Relaxed surfaces of Sr6PtTi5O18 (P-3)

Miller indices refer to the conventional cell with roughly a = 5.5 Å, c = 13.5 Å. A slab's termination, or an adsorbate's site, needn't be the most stable one. Unless it was free, the lattice is the bulk crystal's, which may come from another functional.

A (10-10) slab (72 O, 4 Pt, 24 Sr and 20 Ti atoms), relaxed in r2SCAN with the first 48 atoms held:
120
Lattice="11.0722 0 0 0 13.5319 0 0 0 24.7693" pbc="T T F"
O 4.248 1.156 9.4
O 9.784 1.156 9.4
O 1.323 7.89 9.433
O 6.859 7.89 9.433
O 4.092 7.89 9.643
O 9.629 7.89 9.643
O 1.455 1.156 9.689
O 6.991 1.156 9.689
Ti 0 2.274 10.337
Ti 5.536 2.274 10.337
Sr 0 5.646 10.337
O 2.647 5.642 10.337
Sr 5.536 5.646 10.337
O 8.183 5.642 10.337
Ti 0 9.017 10.337
Ti 5.536 9.017 10.337
Sr 0 12.409 10.337
Sr 5.536 12.409 10.337
O 2.935 12.375 10.351
O 8.471 12.375 10.351
O 4.092 3.397 11.02
O 9.628 3.397 11.02
O 1.454 10.135 11.026
O 6.99 10.135 11.026
O 1.315 3.397 11.245
O 6.851 3.397 11.245
O 4.212 10.135 11.251
O 9.749 10.135 11.251
Sr 2.768 1.123 11.935
Sr 8.304 1.123 11.935
O 5.369 1.156 11.92
O 10.905 1.156 11.92
Ti 2.768 4.515 11.935
Ti 8.304 4.515 11.935
O 0.121 7.89 11.934
Sr 2.768 7.885 11.935
O 5.657 7.89 11.934
Sr 8.304 7.885 11.935
Ti 2.768 11.258 11.935
Ti 8.304 11.258 11.935
O 4.212 5.642 12.629
O 9.748 5.642 12.629
O 1.313 12.375 12.582
O 6.849 12.375 12.582
O 1.445 5.642 12.838
O 6.981 5.642 12.838
O 4.056 12.375 12.871
O 9.592 12.375 12.871
O 5.409 3.514 6.003
O 10.945 3.514 6.003
O 0.125 10.253 6.012
O 5.661 10.253 6.012
Sr 5.531 1.328 7.054
Sr 11.068 1.328 7.054
Sr 5.531 8.086 7.092
Sr 11.065 8.087 7.091
O 2.603 1.446 7.223
O 8.138 1.446 7.223
Ti 0.026 4.631 7.296
Ti 5.562 4.63 7.296
O 2.922 8.184 7.294
O 8.457 8.184 7.293
Ti 5.486 11.4 7.279
Ti 11.022 11.4 7.279
O 1.448 5.756 7.6
O 6.985 5.756 7.601
O 4.007 12.447 7.567
O 9.543 12.447 7.567
O 4.166 5.674 7.882
O 9.703 5.675 7.882
O 1.278 12.501 7.898
O 6.815 12.501 7.898
Ti 2.767 6.925 8.536
Ti 8.303 6.925 8.536
Pt 2.758 0.083 8.635
Pt 8.294 0.083 8.635
O 0.152 3.446 8.726
O 5.688 3.446 8.726
O 5.394 10.21 8.715
O 10.93 10.21 8.715
Sr 2.781 3.414 8.778
Sr 8.317 3.414 8.778
Sr 2.761 10.188 8.815
Sr 8.297 10.189 8.815
Sr 0.007 3.343 13.456
Sr 5.543 3.343 13.456
O 2.616 10.086 13.545
Sr 5.524 10.118 13.493
O 8.152 10.086 13.545
Sr 11.06 10.118 13.493
O 2.91 3.322 13.556
O 8.446 3.322 13.556
Pt 0.01 13.449 13.636
Pt 5.546 13.449 13.636
Ti 0.001 6.607 13.736
Ti 5.537 6.607 13.736
O 1.49 1.03 14.373
O 7.026 1.03 14.373
O 4.138 7.858 14.389
O 9.674 7.858 14.389
O 4.297 1.085 14.704
O 9.833 1.084 14.705
O 1.32 7.775 14.671
O 6.856 7.776 14.671
Ti 2.819 2.132 14.992
Ti 8.355 2.132 14.992
O 5.383 5.348 14.978
O 10.918 5.347 14.978
Ti 2.742 8.901 14.975
Ti 8.278 8.901 14.975
O 0.166 12.086 15.049
O 5.702 12.086 15.049
Sr 2.775 5.445 15.18
Sr 8.31 5.445 15.18
Sr 2.773 12.204 15.217
Sr 8.309 12.204 15.217
O 2.643 3.278 16.259
O 8.179 3.278 16.259
O 2.896 10.017 16.268
O 8.433 10.018 16.268

A (10-10) slab with H2O added as an adsorbate (2 H, 73 O, 4 Pt, 24 Sr and 20 Ti atoms), relaxed in r2SCAN with the first 36 atoms held:
123
Lattice="11.0722 0 0 0 13.5319 0 0 0 24.7693" pbc="T T F"
O 5.409 3.514 6.002
O 10.945 3.514 6.002
O 0.125 10.253 6.011
O 5.661 10.253 6.011
Sr 5.531 1.328 7.053
Sr 11.068 1.328 7.053
Sr 5.531 8.086 7.091
Sr 11.065 8.087 7.09
O 2.603 1.446 7.222
O 8.138 1.446 7.222
Ti 0.026 4.631 7.295
Ti 5.562 4.63 7.295
O 2.922 8.184 7.293
O 8.457 8.184 7.292
Ti 5.486 11.4 7.278
Ti 11.022 11.4 7.278
O 1.448 5.756 7.599
O 6.985 5.756 7.6
O 4.007 12.447 7.566
O 9.543 12.447 7.566
O 4.166 5.674 7.881
O 9.703 5.675 7.881
O 1.278 12.501 7.897
O 6.815 12.501 7.897
Ti 2.767 6.925 8.535
Ti 8.303 6.925 8.535
Pt 2.758 0.083 8.634
Pt 8.294 0.083 8.635
O 0.152 3.446 8.725
O 5.688 3.446 8.725
O 5.394 10.21 8.714
O 10.93 10.21 8.714
Sr 2.781 3.414 8.777
Sr 8.317 3.414 8.777
Sr 2.761 10.188 8.814
Sr 8.297 10.189 8.814
O 4.257 1.153 9.422
O 9.792 1.163 9.401
O 1.299 7.897 9.435
O 6.838 7.898 9.43
O 1.448 1.144 9.704
O 6.988 1.146 9.704
O 4.12 7.86 9.681
O 9.654 7.87 9.681
O 2.6 5.602 10.29
O 8.152 5.614 10.297
O 2.927 12.33 10.285
O 8.478 12.348 10.32
Sr 5.531 12.449 10.35
Sr 11.064 12.459 10.334
Ti 0.002 2.244 10.391
Ti 5.547 2.252 10.388
Sr 5.539 5.705 10.394
Sr 11.071 5.702 10.397
Ti 0.005 8.951 10.43
Ti 5.544 8.955 10.423
O 4.126 3.427 11.003
O 9.665 3.43 11.009
O 1.45 10.156 11.002
O 6.984 10.171 10.994
O 6.878 3.378 11.227
O 1.337 3.355 11.253
O 4.191 10.143 11.251
O 9.729 10.147 11.275
Sr 2.776 1.103 11.85
Ti 2.784 4.61 11.844
Ti 8.317 4.607 11.844
Sr 8.291 1.091 11.876
Sr 2.779 7.845 11.862
Sr 8.317 7.845 11.866
Ti 2.74 11.32 11.859
Ti 8.292 11.315 11.886
O 5.386 1.23 11.983
O 10.862 1.192 11.963
O 0.172 7.949 11.971
O 5.716 7.956 11.966
O 1.249 12.367 12.499
O 6.786 12.373 12.536
O 4.169 5.711 12.569
O 9.703 5.697 12.593
O 1.446 5.621 12.833
O 6.976 5.611 12.836
O 3.989 12.436 12.855
O 9.528 12.375 12.956
Sr 0.016 3.347 13.447
Sr 5.579 3.356 13.448
Sr 5.488 10.161 13.448
O 8.466 3.328 13.527
O 2.974 3.359 13.529
O 2.596 10.11 13.529
O 8.064 10.079 13.529
Sr 11.054 10.2 13.496
Pt 0.017 13.467 13.627
Pt 5.519 13.472 13.63
Ti 0.016 6.636 13.772
Ti 5.545 6.62 13.777
O 1.548 1.031 14.24
O 7.061 0.994 14.338
O 4.178 7.904 14.334
O 9.712 7.907 14.335
O 9.914 1.151 14.71
O 1.357 7.725 14.689
O 6.896 7.675 14.708
O 4.342 1.117 14.758
Ti 8.381 2.134 14.947
Ti 2.829 2.156 14.923
Ti 2.755 8.919 14.929
Ti 8.271 8.895 14.928
O 5.31 5.346 14.964
O 10.881 5.362 14.968
O 5.589 12.087 15.036
O 0.334 12.134 15.051
Sr 2.755 5.42 15.169
Sr 8.321 5.415 15.159
Sr 2.898 12.222 15.246
Sr 8.103 12.211 15.256
O 2.553 3.262 16.21
O 8.146 3.272 16.214
O 2.938 9.994 16.249
O 8.431 9.96 16.257
H 10.544 12.423 16.399
O 9.818 12.501 17.095
H 9.805 11.64 17.526

A (10-10) slab with H2O added as an adsorbate (2 H, 73 O, 4 Pt, 24 Sr and 20 Ti atoms), relaxed in r2SCAN with the first 36 atoms held:
123
Lattice="11.0722 0 0 0 13.5319 0 0 0 24.7693" pbc="T T F"
O 5.409 3.514 6.002
O 10.945 3.514 6.002
O 0.125 10.253 6.011
O 5.661 10.253 6.011
Sr 5.531 1.328 7.053
Sr 11.068 1.328 7.053
Sr 5.531 8.086 7.091
Sr 11.065 8.087 7.09
O 2.603 1.446 7.222
O 8.138 1.446 7.222
Ti 0.026 4.631 7.295
Ti 5.562 4.63 7.295
O 2.922 8.184 7.293
O 8.457 8.184 7.292
Ti 5.486 11.4 7.278
Ti 11.022 11.4 7.278
O 1.448 5.756 7.599
O 6.985 5.756 7.6
O 4.007 12.447 7.566
O 9.543 12.447 7.566
O 4.166 5.674 7.881
O 9.703 5.675 7.881
O 1.278 12.501 7.897
O 6.815 12.501 7.897
Ti 2.767 6.925 8.535
Ti 8.303 6.925 8.535
Pt 2.758 0.083 8.634
Pt 8.294 0.083 8.635
O 0.152 3.446 8.725
O 5.688 3.446 8.725
O 5.394 10.21 8.714
O 10.93 10.21 8.714
Sr 2.781 3.414 8.777
Sr 8.317 3.414 8.777
Sr 2.761 10.188 8.814
Sr 8.297 10.189 8.814
O 4.26 1.151 9.418
O 9.795 1.157 9.411
O 1.3 7.901 9.43
O 6.838 7.906 9.41
O 1.452 1.144 9.709
O 6.991 1.149 9.712
O 4.119 7.86 9.68
O 9.655 7.865 9.671
O 2.605 5.602 10.288
O 8.137 5.624 10.319
O 2.929 12.325 10.294
O 8.475 12.338 10.299
Sr 5.53 12.452 10.349
Sr 11.066 12.455 10.348
Ti 0.008 2.246 10.393
Ti 5.537 2.248 10.398
Sr 0.004 5.697 10.392
Sr 5.534 5.705 10.379
Ti 5.549 8.945 10.422
Ti 0.003 8.951 10.421
O 4.118 3.42 11.007
O 9.654 3.436 10.996
O 1.446 10.149 11.021
O 6.977 10.177 10.993
O 1.333 3.37 11.244
O 6.869 3.385 11.249
O 4.183 10.124 11.271
O 9.724 10.138 11.258
Ti 8.312 4.593 11.846
Sr 2.767 1.096 11.863
Sr 8.297 1.092 11.87
Ti 2.787 4.619 11.851
Sr 8.332 7.841 11.86
Sr 2.776 7.851 11.872
O 5.77 7.929 11.933
Ti 2.748 11.312 11.874
Ti 8.289 11.311 11.865
O 5.367 1.234 11.986
O 10.886 1.221 11.976
O 0.145 7.932 11.955
O 4.194 5.702 12.545
O 1.262 12.384 12.515
O 6.807 12.389 12.526
O 9.711 5.682 12.606
O 1.455 5.633 12.819
O 6.988 5.591 12.903
O 4.004 12.417 12.873
O 9.532 12.394 12.897
Sr 0.041 3.352 13.441
O 2.937 3.348 13.546
O 8.514 3.311 13.519
Sr 5.545 3.379 13.467
O 8.095 10.078 13.521
Sr 5.511 10.19 13.451
Sr 11.061 10.158 13.496
O 2.575 10.144 13.579
Pt 5.536 13.469 13.637
Pt 11.069 13.455 13.635
Ti 0.018 6.638 13.743
Ti 5.53 6.63 13.769
O 4.216 8.014 14.173
O 1.529 0.996 14.301
O 7.061 1.008 14.331
O 9.681 7.866 14.347
O 1.34 7.791 14.594
O 4.336 1.101 14.757
O 9.872 1.082 14.769
O 6.866 7.696 14.761
Ti 2.823 2.133 14.937
Ti 8.375 2.14 14.941
Ti 2.784 8.893 14.938
Ti 8.262 8.901 14.933
O 5.208 5.417 14.996
O 10.943 5.374 14.975
O 0.178 12.089 15.037
O 5.696 12.096 15.038
Sr 8.368 5.436 15.132
Sr 2.78 12.202 15.211
Sr 8.297 12.208 15.207
Sr 2.646 5.41 15.316
O 8.131 3.289 16.204
O 8.448 9.996 16.238
O 2.542 3.205 16.253
O 2.954 9.991 16.278
H 4.402 7.408 16.764
O 3.442 7.412 16.877
H 3.244 8.306 17.23

A (10-10) slab with H2O added as an adsorbate (2 H, 73 O, 4 Pt, 24 Sr and 20 Ti atoms), relaxed in r2SCAN with the first 36 atoms held:
123
Lattice="11.0722 0 0 0 13.5319 0 0 0 24.7693" pbc="T T F"
O 5.409 3.514 6.002
O 10.945 3.514 6.002
O 0.125 10.253 6.011
O 5.661 10.253 6.011
Sr 5.531 1.328 7.053
Sr 11.068 1.328 7.053
Sr 5.531 8.086 7.091
Sr 11.065 8.087 7.09
O 2.603 1.446 7.222
O 8.138 1.446 7.222
Ti 0.026 4.631 7.295
Ti 5.562 4.63 7.295
O 2.922 8.184 7.293
O 8.457 8.184 7.292
Ti 5.486 11.4 7.278
Ti 11.022 11.4 7.278
O 1.448 5.756 7.599
O 6.985 5.756 7.6
O 4.007 12.447 7.566
O 9.543 12.447 7.566
O 4.166 5.674 7.881
O 9.703 5.675 7.881
O 1.278 12.501 7.897
O 6.815 12.501 7.897
Ti 2.767 6.925 8.535
Ti 8.303 6.925 8.535
Pt 2.758 0.083 8.634
Pt 8.294 0.083 8.635
O 0.152 3.446 8.725
O 5.688 3.446 8.725
O 5.394 10.21 8.714
O 10.93 10.21 8.714
Sr 2.781 3.414 8.777
Sr 8.317 3.414 8.777
Sr 2.761 10.188 8.814
Sr 8.297 10.189 8.814
O 4.26 1.152 9.418
O 9.793 1.158 9.41
O 1.301 7.9 9.431
O 6.839 7.907 9.41
O 1.451 1.144 9.709
O 6.99 1.149 9.711
O 4.12 7.859 9.68
O 9.655 7.864 9.672
O 2.605 5.602 10.289
O 8.136 5.624 10.32
O 2.931 12.325 10.294
O 8.476 12.339 10.3
Sr 5.531 12.451 10.349
Sr 11.067 12.455 10.347
Ti 0.007 2.246 10.393
Ti 5.537 2.247 10.398
Sr 0.004 5.697 10.393
Sr 5.533 5.705 10.379
Ti 5.549 8.944 10.422
Ti 0.003 8.951 10.421
O 4.119 3.421 11.007
O 9.656 3.439 10.997
O 1.445 10.15 11.02
O 6.976 10.178 10.994
O 1.334 3.367 11.244
O 6.87 3.383 11.25
O 4.182 10.122 11.272
O 9.723 10.138 11.258
Ti 8.311 4.593 11.847
Sr 2.767 1.096 11.863
Sr 8.296 1.091 11.87
Ti 2.787 4.619 11.851
Sr 2.775 7.849 11.868
Sr 8.333 7.841 11.86
O 5.771 7.927 11.932
Ti 2.748 11.312 11.874
Ti 8.289 11.312 11.864
O 5.367 1.234 11.987
O 10.883 1.221 11.976
O 0.148 7.934 11.957
O 4.193 5.703 12.545
O 1.262 12.387 12.512
O 6.807 12.389 12.527
O 9.708 5.685 12.607
O 1.452 5.631 12.817
O 6.985 5.588 12.905
O 4.004 12.416 12.874
O 9.533 12.392 12.898
Sr 0.041 3.35 13.44
O 2.939 3.348 13.547
O 8.515 3.309 13.518
Sr 5.544 3.381 13.469
O 8.096 10.078 13.52
Sr 5.513 10.19 13.452
Sr 11.057 10.161 13.495
O 2.568 10.146 13.577
Pt 5.536 13.469 13.638
Pt 11.069 13.456 13.635
Ti 0.018 6.636 13.744
Ti 5.53 6.631 13.768
O 4.218 8.017 14.169
O 1.529 0.997 14.299
O 7.061 1.007 14.331
O 9.687 7.871 14.348
O 1.347 7.777 14.601
O 4.336 1.1 14.758
O 9.871 1.08 14.771
O 6.87 7.695 14.758
Ti 2.823 2.132 14.938
Ti 8.375 2.14 14.941
Ti 2.783 8.891 14.929
Ti 8.265 8.901 14.932
O 5.203 5.423 14.999
O 10.94 5.371 14.975
O 0.183 12.089 15.037
O 5.696 12.095 15.038
Sr 8.37 5.435 15.131
Sr 2.781 12.198 15.214
Sr 8.297 12.209 15.205
Sr 2.642 5.409 15.317
O 8.13 3.289 16.203
O 8.45 9.997 16.236
O 2.541 3.203 16.254
O 2.957 9.973 16.278
H 4.424 7.335 16.733
O 3.468 7.385 16.87
H 3.306 8.289 17.212

A (10-10) slab with H2O added as an adsorbate (2 H, 73 O, 4 Pt, 24 Sr and 20 Ti atoms), relaxed in r2SCAN with the first 36 atoms held:
123
Lattice="11.0722 0 0 0 13.5319 0 0 0 24.7693" pbc="T T F"
O 5.409 3.514 6.002
O 10.945 3.514 6.002
O 0.125 10.253 6.011
O 5.661 10.253 6.011
Sr 5.531 1.328 7.053
Sr 11.068 1.328 7.053
Sr 5.531 8.086 7.091
Sr 11.065 8.087 7.09
O 2.603 1.446 7.222
O 8.138 1.446 7.222
Ti 0.026 4.631 7.295
Ti 5.562 4.63 7.295
O 2.922 8.184 7.293
O 8.457 8.184 7.292
Ti 5.486 11.4 7.278
Ti 11.022 11.4 7.278
O 1.448 5.756 7.599
O 6.985 5.756 7.6
O 4.007 12.447 7.566
O 9.543 12.447 7.566
O 4.166 5.674 7.881
O 9.703 5.675 7.881
O 1.278 12.501 7.897
O 6.815 12.501 7.897
Ti 2.767 6.925 8.535
Ti 8.303 6.925 8.535
Pt 2.758 0.083 8.634
Pt 8.294 0.083 8.635
O 0.152 3.446 8.725
O 5.688 3.446 8.725
O 5.394 10.21 8.714
O 10.93 10.21 8.714
Sr 2.781 3.414 8.777
Sr 8.317 3.414 8.777
Sr 2.761 10.188 8.814
Sr 8.297 10.189 8.814
O 4.256 1.154 9.423
O 9.791 1.165 9.401
O 1.298 7.896 9.435
O 6.837 7.897 9.429
O 1.447 1.143 9.702
O 6.988 1.145 9.703
O 4.118 7.861 9.68
O 9.652 7.871 9.683
O 2.602 5.601 10.289
O 8.152 5.613 10.296
O 2.925 12.33 10.285
O 8.474 12.349 10.32
Sr 5.531 12.451 10.35
Sr 11.063 12.458 10.334
Ti 0.003 2.245 10.389
Ti 5.548 2.253 10.388
Sr 5.538 5.706 10.396
Sr 11.069 5.703 10.4
Ti 0.005 8.952 10.432
Ti 5.543 8.955 10.422
O 4.13 3.429 11.005
O 9.668 3.432 11.014
O 1.45 10.155 10.999
O 6.984 10.17 10.995
O 6.881 3.375 11.223
O 1.341 3.352 11.251
O 4.19 10.144 11.25
O 9.729 10.148 11.277
Sr 2.777 1.106 11.846
Ti 2.782 4.612 11.844
Ti 8.314 4.608 11.845
Sr 8.291 1.09 11.879
Sr 2.777 7.847 11.864
Sr 8.314 7.847 11.868
Ti 2.739 11.32 11.858
Ti 8.291 11.314 11.886
O 5.388 1.229 11.984
O 10.866 1.189 11.957
O 0.171 7.951 11.971
O 5.714 7.956 11.965
O 1.247 12.361 12.502
O 6.782 12.369 12.538
O 4.162 5.717 12.572
O 9.694 5.704 12.599
O 1.441 5.618 12.827
O 6.965 5.606 12.826
O 3.985 12.439 12.854
O 9.524 12.383 12.952
Sr 0.01 3.348 13.445
Sr 5.582 3.354 13.449
Sr 5.488 10.162 13.445
O 8.453 3.333 13.53
O 2.976 3.362 13.529
O 2.593 10.109 13.528
O 8.067 10.079 13.529
Sr 11.05 10.205 13.501
Pt 0.016 13.472 13.62
Pt 5.516 13.472 13.631
Ti 0.015 6.638 13.776
Ti 5.543 6.619 13.776
O 1.55 1.031 14.234
O 7.061 0.989 14.342
O 4.19 7.915 14.341
O 9.729 7.921 14.346
O 9.921 1.172 14.688
O 1.371 7.714 14.686
O 6.909 7.662 14.695
O 4.341 1.119 14.761
Ti 8.38 2.132 14.95
Ti 2.828 2.157 14.92
Ti 2.757 8.92 14.93
Ti 8.27 8.894 14.929
O 5.308 5.346 14.964
O 10.88 5.363 14.969
O 5.577 12.087 15.037
O 0.316 12.149 15.058
Sr 2.755 5.419 15.167
Sr 8.319 5.41 15.157
Sr 2.891 12.223 15.237
Sr 8.089 12.199 15.261
O 2.549 3.261 16.21
O 8.148 3.27 16.218
O 2.925 9.999 16.249
O 8.394 9.959 16.26
H 10.537 12.537 16.37
O 9.8 12.696 17.048
H 9.856 11.961 17.667

A (10-10) slab with NH3 added as an adsorbate (3 H, 1 N, 72 O, 4 Pt, 24 Sr and 20 Ti atoms), relaxed in r2SCAN with the first 36 atoms held:
124
Lattice="11.0722 0 0 0 13.5319 0 0 0 24.7693" pbc="T T F"
O 5.409 3.514 6.002
O 10.945 3.514 6.002
O 0.125 10.253 6.011
O 5.661 10.253 6.011
Sr 5.531 1.328 7.053
Sr 11.068 1.328 7.053
Sr 5.531 8.086 7.091
Sr 11.065 8.087 7.09
O 2.603 1.446 7.222
O 8.138 1.446 7.222
Ti 0.026 4.631 7.295
Ti 5.562 4.63 7.295
O 2.922 8.184 7.293
O 8.457 8.184 7.292
Ti 5.486 11.4 7.278
Ti 11.022 11.4 7.278
O 1.448 5.756 7.599
O 6.985 5.756 7.6
O 4.007 12.447 7.566
O 9.543 12.447 7.566
O 4.166 5.674 7.881
O 9.703 5.675 7.881
O 1.278 12.501 7.897
O 6.815 12.501 7.897
Ti 2.767 6.925 8.535
Ti 8.303 6.925 8.535
Pt 2.758 0.083 8.634
Pt 8.294 0.083 8.635
O 0.152 3.446 8.725
O 5.688 3.446 8.725
O 5.394 10.21 8.714
O 10.93 10.21 8.714
Sr 2.781 3.414 8.777
Sr 8.317 3.414 8.777
Sr 2.761 10.188 8.814
Sr 8.297 10.189 8.814
O 4.263 1.15 9.413
O 9.799 1.148 9.416
O 1.3 7.898 9.423
O 6.836 7.896 9.432
O 6.992 1.149 9.71
O 1.456 1.151 9.71
O 4.118 7.865 9.674
O 9.654 7.866 9.677
O 2.609 5.614 10.302
O 8.151 5.608 10.301
O 2.93 12.337 10.297
O 8.465 12.329 10.295
Sr 5.527 12.452 10.348
Ti 0.003 2.246 10.395
Ti 5.543 2.245 10.394
Sr -0.001 5.7 10.385
Sr 5.543 5.697 10.391
Ti 0.009 8.948 10.425
Ti 5.54 8.95 10.425
Sr 11.068 12.451 10.351
O 4.11 3.418 10.996
O 9.647 3.411 11.001
O 6.991 10.146 11.015
O 1.448 10.163 10.998
O 1.326 3.389 11.246
O 6.861 3.384 11.245
O 4.195 10.146 11.257
O 9.727 10.136 11.271
Ti 2.783 4.6 11.841
Sr 2.765 1.094 11.869
Sr 8.304 1.097 11.869
Ti 8.32 4.607 11.856
Sr 2.788 7.839 11.86
Sr 8.314 7.839 11.866
Ti 2.751 11.312 11.867
Ti 8.286 11.315 11.869
O 5.366 1.221 11.984
O 10.912 1.226 11.986
O 0.194 7.939 11.954
O 5.688 7.939 11.961
O 1.262 12.373 12.529
O 6.793 12.372 12.517
O 4.191 5.672 12.58
O 9.741 5.674 12.566
O 7.005 5.638 12.843
O 1.474 5.627 12.867
O 3.994 12.409 12.889
O 9.533 12.421 12.878
O 2.955 3.322 13.527
O 8.478 3.323 13.525
Sr 0.02 3.365 13.455
Sr 5.575 3.354 13.453
O 2.578 10.092 13.525
Sr 5.512 10.162 13.488
Sr 11.043 10.169 13.475
O 8.12 10.132 13.567
Pt 0.001 13.464 13.638
Pt 5.539 13.458 13.636
Ti 0.004 6.625 13.767
Ti 5.546 6.629 13.761
O 1.539 0.988 14.332
O 7.078 0.985 14.318
O 4.116 7.843 14.337
O 9.683 7.903 14.252
O 6.83 7.793 14.644
O 1.298 7.749 14.727
O 4.349 1.1 14.761
O 9.888 1.108 14.762
Ti 2.841 2.138 14.944
Ti 8.373 2.136 14.94
Ti 2.725 8.906 14.932
Ti 8.284 8.897 14.928
O 5.368 5.36 14.973
O 10.863 5.374 14.986
O 0.151 12.09 15.039
O 5.708 12.088 15.038
Sr 2.79 5.425 15.14
Sr 2.77 12.207 15.205
Sr 8.327 12.19 15.222
Sr 8.264 5.448 15.263
O 8.125 3.238 16.239
O 2.604 3.273 16.218
O 2.919 9.998 16.24
O 8.508 9.951 16.275
H 10.02 6.971 17.244
N 9.016 7.119 17.308
H 8.885 8.131 17.378
H 8.723 6.733 18.2

A (10-10) slab with NH3 added as an adsorbate (3 H, 1 N, 72 O, 4 Pt, 24 Sr and 20 Ti atoms), relaxed in r2SCAN with the first 36 atoms held:
124
Lattice="11.0722 0 0 0 13.5319 0 0 0 24.7693" pbc="T T F"
O 5.409 3.514 6.002
O 10.945 3.514 6.002
O 0.125 10.253 6.011
O 5.661 10.253 6.011
Sr 5.531 1.328 7.053
Sr 11.068 1.328 7.053
Sr 5.531 8.086 7.091
Sr 11.065 8.087 7.09
O 2.603 1.446 7.222
O 8.138 1.446 7.222
Ti 0.026 4.631 7.295
Ti 5.562 4.63 7.295
O 2.922 8.184 7.293
O 8.457 8.184 7.292
Ti 5.486 11.4 7.278
Ti 11.022 11.4 7.278
O 1.448 5.756 7.599
O 6.985 5.756 7.6
O 4.007 12.447 7.566
O 9.543 12.447 7.566
O 4.166 5.674 7.881
O 9.703 5.675 7.881
O 1.278 12.501 7.897
O 6.815 12.501 7.897
Ti 2.767 6.925 8.535
Ti 8.303 6.925 8.535
Pt 2.758 0.083 8.634
Pt 8.294 0.083 8.635
O 0.152 3.446 8.725
O 5.688 3.446 8.725
O 5.394 10.21 8.714
O 10.93 10.21 8.714
Sr 2.781 3.414 8.777
Sr 8.317 3.414 8.777
Sr 2.761 10.188 8.814
Sr 8.297 10.189 8.814
O 9.798 1.147 9.42
O 4.261 1.155 9.411
O 1.299 7.897 9.42
O 6.833 7.902 9.425
O 1.458 1.154 9.709
O 6.992 1.153 9.705
O 4.112 7.87 9.662
O 9.652 7.863 9.681
O 2.618 5.622 10.309
O 8.147 5.606 10.289
O 2.946 12.332 10.29
O 8.438 12.309 10.298
Ti 0 2.243 10.387
Ti 5.544 2.244 10.387
Sr 5.54 5.698 10.377
Sr 11.065 5.709 10.372
Ti 0.008 8.944 10.424
Ti 5.531 8.945 10.419
Sr 5.55 12.446 10.366
Sr 11.051 12.439 10.361
O 4.114 3.427 11.001
O 9.653 3.417 10.999
O 1.445 10.171 10.994
O 6.989 10.121 11.074
O 1.335 3.399 11.241
O 6.865 3.383 11.245
O 4.197 10.137 11.26
O 9.724 10.124 11.27
Sr 8.31 1.092 11.849
Ti 2.769 4.585 11.831
Ti 8.322 4.618 11.847
Sr 2.765 1.083 11.867
Sr 2.787 7.844 11.855
O 0.205 7.936 11.946
O 5.652 7.905 11.93
Sr 8.3 7.857 11.9
Ti 2.758 11.309 11.86
Ti 8.299 11.28 11.91
O 5.363 1.223 11.969
O 10.919 1.243 11.98
O 1.292 12.403 12.518
O 4.199 5.666 12.6
O 9.743 5.688 12.551
O 6.821 12.386 12.554
O 7.009 5.649 12.829
O 9.577 12.439 12.817
O 1.477 5.63 12.871
O 4.006 12.407 12.872
Sr 0.017 3.37 13.444
Sr 5.57 3.353 13.442
O 2.951 3.333 13.527
O 8.483 3.343 13.532
O 2.57 10.096 13.518
Sr 5.587 10.142 13.507
Sr 11.016 10.172 13.481
Pt 0.018 13.472 13.625
Pt 5.524 13.469 13.628
Ti 5.522 6.617 13.707
O 8.211 10.182 13.664
Ti 0.011 6.618 13.755
O 9.673 7.952 14.203
O 1.522 1.017 14.349
O 7.044 1.027 14.306
O 4.118 7.842 14.343
O 6.84 7.921 14.466
O 4.327 1.106 14.74
O 9.854 1.078 14.73
O 1.289 7.754 14.716
Ti 8.367 2.143 14.928
Ti 2.833 2.155 14.947
Ti 2.723 8.912 14.919
O 5.418 5.397 14.978
O 10.85 5.376 14.967
O 0.178 12.096 15.019
O 5.665 12.108 15.038
Sr 2.804 5.438 15.139
Ti 8.308 8.76 15.067
Sr 8.275 12.326 15.07
Sr 2.787 12.207 15.186
Sr 8.242 5.396 15.291
O 2.624 3.296 16.222
O 2.921 9.994 16.234
O 8.124 3.197 16.26
O 8.382 10.274 16.312
N 8.566 7.53 16.706
H 9.503 7.517 17.098
H 8.527 9.993 17.216
H 7.93 7.649 17.49
